Relaxed structures from a DFT study of the reaction H2O → OH* + H* (dissociative adsorption) on bare W(110)

They can include metastable forms and reference structures, such as a clean host or a free molecule. Learned potentials proposed many of the starting structures, and made any amorphous part.

A slab (H2OW64), relaxed in r2SCAN+rVV10 with the first 32 atoms held:
67
Lattice="10.9511 0 0 -3.6504 10.3248 0 0 0 22.5" pbc="T T F"
W 0.913 1.291 6
W 3.65 1.291 6
W 6.388 1.291 6
W 9.126 1.291 6
W 0 3.872 6
W 2.738 3.872 6
W 5.475 3.872 6
W 8.213 3.872 6
W -0.913 6.453 6
W 1.825 6.453 6
W 4.563 6.453 6
W 7.301 6.453 6
W -1.825 9.034 6
W 0.913 9.034 6
W 3.65 9.034 6
W 6.388 9.034 6
W 0 0 8.235
W 2.738 0 8.235
W 5.476 0 8.235
W 8.213 0 8.235
W -0.913 2.581 8.235
W 1.825 2.581 8.235
W 4.563 2.581 8.235
W 7.301 2.581 8.235
W -1.825 5.162 8.235
W 0.913 5.162 8.235
W 3.65 5.162 8.235
W 6.388 5.162 8.235
W -2.738 7.744 8.235
W 0 7.744 8.235
W 2.738 7.744 8.235
W 5.475 7.744 8.235
W 0.912 1.291 10.479
W 3.639 1.299 10.483
W 6.387 1.29 10.476
W 9.125 1.29 10.479
W 0.011 3.864 10.484
W 2.737 3.872 10.479
W 5.478 3.874 10.475
W 8.214 3.873 10.476
W -0.913 6.452 10.475
W 1.825 6.454 10.478
W 4.563 6.453 10.477
W 7.301 6.453 10.479
W -1.826 9.032 10.475
W 0.913 9.035 10.476
W 3.65 9.035 10.481
W 6.388 9.034 10.478
W 5.469 0.004 12.646
W 4.577 2.592 12.623
W 7.299 2.581 12.642
W 10.026 2.571 12.627
W -1.821 5.16 12.642
W 0.917 5.179 12.628
W 3.661 5.175 12.637
W 6.391 5.163 12.643
W -2.738 7.74 12.643
W 0 7.745 12.642
W 2.739 7.748 12.645
W 5.475 7.743 12.648
W -0.918 10.31 12.623
W 4.558 10.322 12.644
W 7.294 10.312 12.637
W 1.822 2.584 12.741
O 1.801 2.606 15.003
H 1.82 1.691 15.32
H 2.617 3.035 15.299

A slab (H2OW64), relaxed in r2SCAN+rVV10 with the first 32 atoms held:
67
Lattice="10.9511 0 0 -3.6504 10.3248 0 0 0 22.5" pbc="T T F"
W 0.913 1.291 6
W 3.65 1.291 6
W 6.388 1.291 6
W 9.126 1.291 6
W 0 3.872 6
W 2.738 3.872 6
W 5.475 3.872 6
W 8.213 3.872 6
W -0.913 6.453 6
W 1.825 6.453 6
W 4.563 6.453 6
W 7.301 6.453 6
W -1.825 9.034 6
W 0.913 9.034 6
W 3.65 9.034 6
W 6.388 9.034 6
W 0 0 8.235
W 2.738 0 8.235
W 5.476 0 8.235
W 8.213 0 8.235
W -0.913 2.581 8.235
W 1.825 2.581 8.235
W 4.563 2.581 8.235
W 7.301 2.581 8.235
W -1.825 5.162 8.235
W 0.913 5.162 8.235
W 3.65 5.162 8.235
W 6.388 5.162 8.235
W -2.738 7.744 8.235
W 0 7.744 8.235
W 2.738 7.744 8.235
W 5.475 7.744 8.235
W 0.908 1.291 10.48
W 3.65 1.296 10.483
W 6.381 1.297 10.483
W 9.124 1.292 10.479
W 0.007 3.866 10.482
W 2.738 3.866 10.483
W 5.48 3.872 10.48
W 8.215 3.871 10.479
W -0.912 6.45 10.478
W 1.823 6.454 10.47
W 4.565 6.456 10.473
W 7.301 6.452 10.48
W -1.827 9.031 10.474
W 0.915 9.033 10.471
W 3.65 9.037 10.478
W 6.388 9.035 10.48
W 8.209 0.003 12.642
W -0.899 2.582 12.643
W 7.287 2.58 12.642
W -1.821 5.16 12.642
W 0.933 5.172 12.648
W 3.665 5.206 12.605
W 6.393 5.171 12.645
W 0.006 7.732 12.643
W 5.48 7.749 12.647
W 8.209 7.738 12.647
W 2.732 7.755 12.643
W -0.927 10.281 12.605
W 1.805 10.314 12.647
W 7.296 10.316 12.646
W 1.812 2.599 12.679
W 4.576 2.563 12.68
O 3.201 2.582 14.66
H 3.272 1.785 15.211
H 3.129 3.382 15.207

A slab (H2OW64), relaxed in r2SCAN+rVV10 with the first 32 atoms held:
67
Lattice="10.9511 0 0 -3.6504 10.3248 0 0 0 22.5" pbc="T T F"
W 0.913 1.291 6
W 3.65 1.291 6
W 6.388 1.291 6
W 9.126 1.291 6
W 0 3.872 6
W 2.738 3.872 6
W 5.476 3.872 6
W 8.213 3.872 6
W -0.913 6.453 6
W 1.825 6.453 6
W 4.563 6.453 6
W 7.301 6.453 6
W -1.825 9.034 6
W 0.913 9.034 6
W 3.65 9.034 6
W 6.388 9.034 6
W 0 0 8.235
W 2.738 0 8.235
W 5.476 0 8.235
W 8.213 0 8.235
W -0.913 2.581 8.235
W 1.825 2.581 8.235
W 4.563 2.581 8.235
W 7.301 2.581 8.235
W -1.825 5.162 8.235
W 0.913 5.162 8.235
W 3.65 5.162 8.235
W 6.388 5.162 8.235
W -2.738 7.744 8.235
W 0 7.744 8.235
W 2.738 7.744 8.235
W 5.476 7.744 8.235
W 0.912 1.29 10.478
W 3.651 1.291 10.478
W 6.377 1.299 10.482
W 9.125 1.289 10.475
W 0.001 3.872 10.475
W 2.749 3.864 10.484
W 5.475 3.872 10.478
W 8.215 3.873 10.475
W -0.912 6.453 10.479
W 1.825 6.452 10.475
W 4.563 6.454 10.478
W 7.301 6.453 10.477
W -1.825 9.034 10.478
W 0.912 9.032 10.475
W 3.651 9.035 10.476
W 6.388 9.035 10.481
W 8.208 0.005 12.645
W -0.913 2.581 12.641
W 1.812 2.571 12.626
W 7.314 2.592 12.622
W -1.821 5.163 12.643
W 0.916 5.16 12.642
W 3.655 5.179 12.627
W 6.399 5.174 12.637
W -2.738 7.743 12.648
W 0 7.74 12.643
W 2.738 7.745 12.642
W 5.477 7.748 12.644
W -0.92 10.31 12.637
W 1.82 10.309 12.623
W 7.296 10.322 12.644
W 4.56 2.583 12.74
O 4.533 2.601 15.002
H 4.467 1.686 15.311
H 5.378 2.956 15.314

A slab (H2OW64), relaxed in r2SCAN+rVV10 with the first 32 atoms held:
67
Lattice="10.9511 0 0 -3.6504 10.3248 0 0 0 22.5" pbc="T T F"
W 0.913 1.291 6
W 3.65 1.291 6
W 6.388 1.291 6
W 9.126 1.291 6
W 0 3.872 6
W 2.738 3.872 6
W 5.475 3.872 6
W 8.213 3.872 6
W -0.913 6.453 6
W 1.825 6.453 6
W 4.563 6.453 6
W 7.301 6.453 6
W -1.825 9.034 6
W 0.913 9.034 6
W 3.65 9.034 6
W 6.388 9.034 6
W 0 0 8.235
W 2.738 0 8.235
W 5.476 0 8.235
W 8.213 0 8.235
W -0.913 2.581 8.235
W 1.825 2.581 8.235
W 4.563 2.581 8.235
W 7.301 2.581 8.235
W -1.825 5.162 8.235
W 0.913 5.162 8.235
W 3.65 5.162 8.235
W 6.388 5.162 8.235
W -2.738 7.744 8.235
W 0 7.744 8.235
W 2.738 7.744 8.235
W 5.475 7.744 8.235
W 0.903 1.3 10.491
W 3.647 1.299 10.478
W 6.385 1.292 10.475
W 9.116 1.293 10.475
W 0.001 3.864 10.493
W 2.743 3.869 10.486
W 5.478 3.868 10.48
W 8.22 3.862 10.48
W -0.918 6.454 10.464
W 1.824 6.456 10.479
W 4.561 6.456 10.481
W 7.3 6.451 10.476
W -1.823 9.036 10.466
W 0.913 9.037 10.474
W 3.648 9.034 10.48
W 6.388 9.034 10.482
W 5.471 0.009 12.638
W 7.311 2.58 12.641
W -1.819 5.176 12.639
W 0.906 5.245 12.603
W 6.397 5.155 12.635
W -2.735 7.734 12.635
W 2.738 7.747 12.647
W 5.459 7.732 12.644
W -0.012 7.76 12.638
W -0.92 10.318 12.626
W 4.556 10.323 12.632
W 7.292 10.281 12.609
W 1.817 2.547 12.727
W 4.558 2.576 12.652
W 10.024 2.605 12.719
W 3.649 5.183 12.659
H 3.297 3.489 13.765
O 0.437 2.593 14.346
H 0.372 3.371 14.916

A slab (H2OW64), relaxed in r2SCAN+rVV10 with the first 32 atoms held:
67
Lattice="10.9511 0 0 -3.6504 10.3248 0 0 0 22.5" pbc="T T F"
W 0.913 1.291 6
W 3.65 1.291 6
W 6.388 1.291 6
W 9.126 1.291 6
W 0 3.872 6
W 2.738 3.872 6
W 5.475 3.872 6
W 8.213 3.872 6
W -0.913 6.453 6
W 1.825 6.453 6
W 4.563 6.453 6
W 7.301 6.453 6
W -1.825 9.034 6
W 0.913 9.034 6
W 3.65 9.034 6
W 6.388 9.034 6
W 0 0 8.235
W 2.738 0 8.235
W 5.476 0 8.235
W 8.213 0 8.235
W -0.913 2.581 8.235
W 1.825 2.581 8.235
W 4.563 2.581 8.235
W 7.301 2.581 8.235
W -1.825 5.162 8.235
W 0.913 5.162 8.235
W 3.65 5.162 8.235
W 6.388 5.162 8.235
W -2.738 7.744 8.235
W 0 7.744 8.235
W 2.738 7.744 8.235
W 5.475 7.744 8.235
W 0.912 1.294 10.477
W 3.646 1.292 10.481
W 6.389 1.289 10.477
W 9.131 1.292 10.465
W -0.006 3.878 10.478
W 2.735 3.874 10.48
W 5.466 3.874 10.484
W 8.21 3.879 10.492
W 4.567 6.446 10.479
W 7.303 6.446 10.497
W -0.906 6.45 10.481
W 1.827 6.452 10.474
W -1.827 9.034 10.485
W 0.912 9.036 10.48
W 3.65 9.034 10.473
W 6.386 9.035 10.467
W 2.751 0.019 12.646
W 10.944 0.01 12.635
W 7.297 2.514 12.613
W 1.821 2.594 12.639
W 10.014 2.579 12.642
W 0.891 5.172 12.643
W 3.649 5.184 12.637
W 2.738 7.746 12.641
W -2.734 7.801 12.618
W 0.01 7.753 12.634
W 5.475 7.759 12.631
W 1.823 10.319 12.641
W 4.566 10.319 12.636
W 4.54 2.586 12.663
W -1.8 5.134 12.706
W 6.387 5.215 12.728
H 6.012 3.421 13.716
O 7.812 5.405 14.323
H 7.877 4.693 14.974

A slab (H2OW64), relaxed in r2SCAN+rVV10 with the first 32 atoms held:
67
Lattice="10.9511 0 0 -3.6504 10.3248 0 0 0 22.5" pbc="T T F"
W 0.913 1.291 6
W 3.65 1.291 6
W 6.388 1.291 6
W 9.126 1.291 6
W 0 3.872 6
W 2.738 3.872 6
W 5.475 3.872 6
W 8.213 3.872 6
W -0.913 6.453 6
W 1.825 6.453 6
W 4.563 6.453 6
W 7.301 6.453 6
W -1.825 9.034 6
W 0.913 9.034 6
W 3.65 9.034 6
W 6.388 9.034 6
W 0 0 8.235
W 2.738 0 8.235
W 5.476 0 8.235
W 8.213 0 8.235
W -0.913 2.581 8.235
W 1.825 2.581 8.235
W 4.563 2.581 8.235
W 7.301 2.581 8.235
W -1.825 5.162 8.235
W 0.913 5.162 8.235
W 3.65 5.162 8.235
W 6.388 5.162 8.235
W -2.738 7.744 8.235
W 0 7.744 8.235
W 2.738 7.744 8.235
W 5.475 7.744 8.235
W 0.913 1.293 10.466
W 3.661 1.288 10.492
W 6.379 1.293 10.491
W 9.126 1.287 10.465
W 0.001 3.875 10.477
W 2.75 3.867 10.485
W 5.473 3.881 10.475
W 8.214 3.873 10.478
W -0.915 6.452 10.478
W 1.826 6.453 10.48
W 4.562 6.453 10.476
W 7.301 6.455 10.481
W -1.826 9.034 10.478
W 0.918 9.028 10.478
W 3.641 9.037 10.478
W 6.386 9.033 10.478
W -0.004 0.01 12.633
W 8.219 0.014 12.627
W -0.903 2.587 12.633
W 7.354 2.606 12.612
W -1.822 5.176 12.648
W 0.9 5.173 12.646
W 6.383 5.163 12.636
W -0.002 7.733 12.641
W 5.466 7.734 12.635
W 8.211 7.737 12.645
W 2.72 7.762 12.637
W -0.962 10.297 12.609
W 1.83 2.552 12.657
W 4.57 2.577 12.716
W 3.673 5.138 12.657
W 1.854 10.32 12.712
H 2.187 4.263 13.731
O 5.048 1.279 14.335
H 4.292 1.09 14.907

A slab (H2OW64), relaxed in r2SCAN+rVV10 with the first 32 atoms held:
67
Lattice="10.9511 0 0 -3.6504 10.3248 0 0 0 22.5" pbc="T T F"
W 0.913 1.291 6
W 3.65 1.291 6
W 6.388 1.291 6
W 9.126 1.291 6
W 0 3.872 6
W 2.738 3.872 6
W 5.476 3.872 6
W 8.213 3.872 6
W -0.913 6.453 6
W 1.825 6.453 6
W 4.563 6.453 6
W 7.301 6.453 6
W -1.825 9.034 6
W 0.913 9.034 6
W 3.65 9.034 6
W 6.388 9.034 6
W 0 0 8.235
W 2.738 0 8.235
W 5.476 0 8.235
W 8.213 0 8.235
W -0.913 2.581 8.235
W 1.825 2.581 8.235
W 4.563 2.581 8.235
W 7.301 2.581 8.235
W -1.825 5.162 8.235
W 0.913 5.162 8.235
W 3.65 5.162 8.235
W 6.388 5.162 8.235
W -2.738 7.744 8.235
W 0 7.744 8.235
W 2.738 7.744 8.235
W 5.476 7.744 8.235
W 0.914 1.292 10.48
W 3.655 1.28 10.477
W 6.388 1.287 10.479
W 9.127 1.291 10.473
W 0.002 3.876 10.472
W 2.741 3.871 10.489
W 5.479 3.871 10.499
W 8.214 3.875 10.48
W 4.568 6.448 10.487
W -0.911 6.453 10.477
W 1.822 6.455 10.468
W 7.311 6.452 10.473
W -1.823 9.033 10.479
W 0.914 9.031 10.477
W 3.651 9.029 10.472
W 6.391 9.032 10.48
W 5.503 0.003 12.64
W 7.364 2.529 12.64
W -0.898 2.58 12.643
W 1.801 2.584 12.64
W 0.923 5.153 12.643
W 9.105 5.151 12.641
W -2.729 7.738 12.637
W 0.011 7.747 12.637
W 2.755 7.732 12.641
W 5.485 7.752 12.632
W -3.644 10.321 12.639
W 4.572 10.313 12.645
W 4.607 2.542 12.698
W 6.416 5.144 12.682
W 3.589 5.205 12.652
W -0.894 10.319 12.657
H 3.084 1.703 13.759
O 4.884 4.305 14.072
H 4.806 4.37 15.031
